Relaxed crystal structures

Sb2Se2S (R-3m), relaxed in rev-vdW-DF2:
{"group": "R-3m", "cell": {"a": 4.013, "c": 28.153}, "sites": [["Sb", "6c", 0, 0, 0.396], ["Se", "6c", 0, 0, 0.2144], ["S", "3a", 0, 0, 0]]}
